Relaxed surfaces of PaPt5Al (P4/mmm)

Miller indices refer to the conventional cell with roughly a = 4.1 Å, c = 7.2 Å. A slab's termination, or an adsorbate's site, needn't be the most stable one. Unless it was free, the lattice is the bulk crystal's, which may come from another functional.

A (001) slab (4 Al, 4 Pa and 20 Pt atoms), relaxed in r2SCAN:
28
Lattice="5.8235 0 0 0 5.8235 0 0 0 29.6816" pbc="T T F"
Al 2.912 0 8.146
Pt 1.383 1.529 9.265
Pt 4.44 1.529 9.265
Pt 1.383 4.295 9.265
Pt 4.44 4.295 9.265
Pa 0 0 11.257
Pt 2.912 0 11.292
Pa 2.912 2.912 11.257
Pt 0 2.912 11.361
Pt 1.463 1.449 13.339
Pt 4.36 1.449 13.339
Pt 1.463 4.375 13.339
Pt 4.36 4.375 13.339
Al 0 2.912 14.821
Al 2.912 0 14.861
Pt 1.449 1.463 16.342
Pt 4.375 1.463 16.342
Pt 1.449 4.36 16.342
Pt 4.375 4.36 16.342
Pt 2.912 0 18.32
Pa 0 0 18.424
Pt 0 2.912 18.39
Pa 2.912 2.912 18.424
Pt 1.529 1.383 20.417
Pt 4.295 1.383 20.417
Pt 1.529 4.44 20.417
Pt 4.295 4.44 20.417
Al 0 2.912 21.535

A (001) slab (2 Al, 2 Pa and 10 Pt atoms), relaxed in r2SCAN with the first 7 atoms held:
14
Lattice="4.1178 0 0 0 4.1178 0 0 0 28.1814" pbc="T T F"
Pa 0 0 11.295
Pt 2.059 2.059 11.295
Pt 2.059 0 13.341
Pt 0 2.059 13.341
Al 2.059 2.059 14.841
Pt 2.059 0 16.341
Pt 0 2.059 16.341
Al 2.059 2.059 7.848
Pt 2.059 0 9.207
Pt 0 2.059 9.207
Pa 0 0 18.419
Pt 2.059 2.059 18.385
Pt 2.059 0 20.309
Pt 0 2.059 20.309

A (112) slab (5 Al, 5 Pa and 25 Pt atoms), relaxed in r2SCAN:
35
Lattice="5.8235 0 0 0 9.1756 0 0 0 24.8465" pbc="T T F"
Pt 1.474 3.093 7.793
Pt 4.35 3.093 7.793
Al 0 0.858 7.925
Pa 0 5.529 7.889
Pt 2.912 5.469 7.864
Pt 1.405 7.89 8.149
Pt 4.418 7.89 8.149
Pt 1.465 1.119 9.976
Pt 4.358 1.119 9.976
Pa 2.912 3.653 10.129
Al 2.912 8.199 10.136
Pt 0 3.611 10.199
Pt 1.45 6.105 10.387
Pt 4.373 6.105 10.387
Pt 1.464 8.472 12.229
Pt 4.36 8.472 12.229
Pa 0 1.784 12.423
Pt 2.912 1.784 12.423
Al 0 6.371 12.423
Pt 1.464 4.271 12.617
Pt 4.36 4.271 12.617
Pt 1.45 6.638 14.459
Pt 4.373 6.638 14.459
Pt 0 9.132 14.647
Al 2.912 4.544 14.711
Pa 2.912 9.09 14.717
Pt 1.465 2.449 14.871
Pt 4.358 2.449 14.871
Pt 1.405 4.853 16.698
Pt 4.418 4.853 16.698
Al 0 2.709 16.922
Pa 0 7.214 16.957
Pt 2.912 7.274 16.982
Pt 1.474 0.474 17.054
Pt 4.35 0.474 17.054

A (113) slab (12 Al, 12 Pa and 60 Pt atoms), relaxed in r2SCAN:
84
Lattice="5.8235 0 0 0 22.5019 0 0 0 26.5106" pbc="T T F"
Pt 1.5 2.769 7.362
Pt 4.323 2.769 7.362
Al 0 1.013 8.213
Pt 1.459 13.543 8.189
Pt 4.365 13.543 8.189
Pa 0 4.672 8.587
Pt 2.912 4.737 8.567
Pt 0 15.82 8.667
Pa 2.912 15.829 8.746
Pt 1.4 6.919 9.395
Pt 4.423 6.919 9.395
Pt 1.486 18.058 9.477
Pt 4.337 18.058 9.477
Al 2.912 20.155 9.54
Al 0 9.035 9.554
Pt 1.461 22.265 9.799
Pt 4.363 22.265 9.799
Pt 1.494 11.109 9.858
Pt 4.329 11.109 9.858
Pa 2.912 2.221 10.05
Pt 0 2.205 10.481
Pa 0 13.531 10.523
Pt 2.912 13.455 10.585
Pt 1.471 4.552 11.101
Pt 4.353 4.552 11.101
Pt 1.464 15.865 11.319
Pt 4.359 15.865 11.319
Al 2.912 6.694 11.369
Al 0 17.95 11.519
Pt 1.461 8.806 11.639
Pt 4.363 8.806 11.639
Pt 1.453 20.042 11.674
Pt 4.371 20.042 11.674
Pt 0 11.197 12.342
Pa 2.912 11.191 12.335
Pa 0 22.445 12.341
Pt 2.912 22.463 12.282
Pt 1.486 2.339 12.899
Pt 4.337 2.339 12.899
Al 0 4.422 13.146
Pt 1.459 13.604 13.089
Pt 4.365 13.604 13.089
Pt 1.453 6.532 13.422
Pt 4.37 6.532 13.422
Al 2.912 15.714 13.365
Pt 1.425 17.797 13.611
Pt 4.398 17.797 13.611
Pa 0 8.945 14.176
Pt 2.912 8.939 14.168
Pt 0 20.175 14.228
Pa 2.912 20.193 14.169
Pt 1.459 0.094 14.836
Pt 4.364 0.094 14.836
Pt 1.451 11.33 14.872
Pt 4.372 11.33 14.872
Al 2.912 2.186 14.992
Al 0 13.443 15.142
Pt 1.447 4.271 15.191
Pt 4.376 4.271 15.191
Pt 1.441 15.584 15.41
Pt 4.383 15.584 15.41
Pt 0 6.681 15.925
Pa 2.912 6.606 15.987
Pt 2.912 17.931 16.029
Pa 0 17.915 16.46
Pt 1.417 9.028 16.653
Pt 4.406 9.028 16.653
Pt 1.451 20.373 16.712
Pt 4.373 20.373 16.712
Pt 1.425 2.078 17.034
Pt 4.398 2.078 17.034
Al 2.912 11.101 16.957
Al 0 22.483 16.971
Pt 1.512 13.218 17.116
Pt 4.312 13.218 17.116
Pa 0 4.307 17.765
Pt 2.912 4.316 17.844
Pt 0 15.399 17.944
Pa 2.912 15.464 17.924
Pt 1.453 6.593 18.322
Pt 4.37 6.593 18.322
Al 2.912 19.123 18.297
Pt 1.411 17.367 19.148
Pt 4.412 17.367 19.148

A (111) slab (8 Al, 8 Pa and 40 Pt atoms), relaxed in r2SCAN:
56
Lattice="5.8235 0 0 0 15.3307 0 0 0 26.274" pbc="T T F"
Al 0 1.918 8.156
Pt 1.472 0.003 8.481
Pt 4.352 0.003 8.481
Pt 1.504 7.881 8.828
Pt 4.32 7.881 8.828
Pa 0 13.019 8.963
Pt 2.912 12.967 8.972
Pt 0 5.509 9.121
Pa 2.912 5.618 9.103
Pt 1.49 10.659 9.514
Pt 4.334 10.659 9.514
Pt 1.51 3.173 9.596
Pt 4.313 3.173 9.596
Al 2.912 1.073 10.3
Al 0 8.853 10.597
Pt 1.457 14.388 11.136
Pt 4.366 14.388 11.136
Pt 1.457 6.824 11.396
Pt 4.367 6.824 11.396
Pt 0 11.929 11.702
Pa 2.912 11.938 11.653
Pa 0 4.399 11.769
Pt 2.912 4.394 11.814
Pt 1.47 1.92 12.258
Pt 4.354 1.92 12.258
Pt 1.462 9.589 12.492
Pt 4.361 9.589 12.492
Al 0 15.293 12.977
Al 2.912 7.627 13.297
Pt 1.449 13.33 13.782
Pt 4.374 13.33 13.782
Pt 1.442 5.668 14.016
Pt 4.382 5.668 14.016
Pt 0 3.195 14.46
Pa 2.912 3.189 14.505
Pa 0 10.981 14.621
Pt 2.912 10.99 14.572
Pt 1.455 0.764 14.878
Pt 4.369 0.764 14.878
Pt 1.454 8.531 15.138
Pt 4.369 8.531 15.138
Al 2.912 14.067 15.677
Al 0 6.515 15.974
Pt 1.402 4.416 16.678
Pt 4.422 4.416 16.678
Pt 1.422 12.26 16.76
Pt 4.402 12.26 16.76
Pa 0 1.97 17.171
Pt 2.912 2.079 17.153
Pa 2.912 9.9 17.311
Pt 0 9.952 17.302
Pt 1.408 15.038 17.446
Pt 4.415 15.038 17.446
Pt 1.44 7.585 17.793
Pt 4.384 7.585 17.793
Al 2.912 5.67 18.118
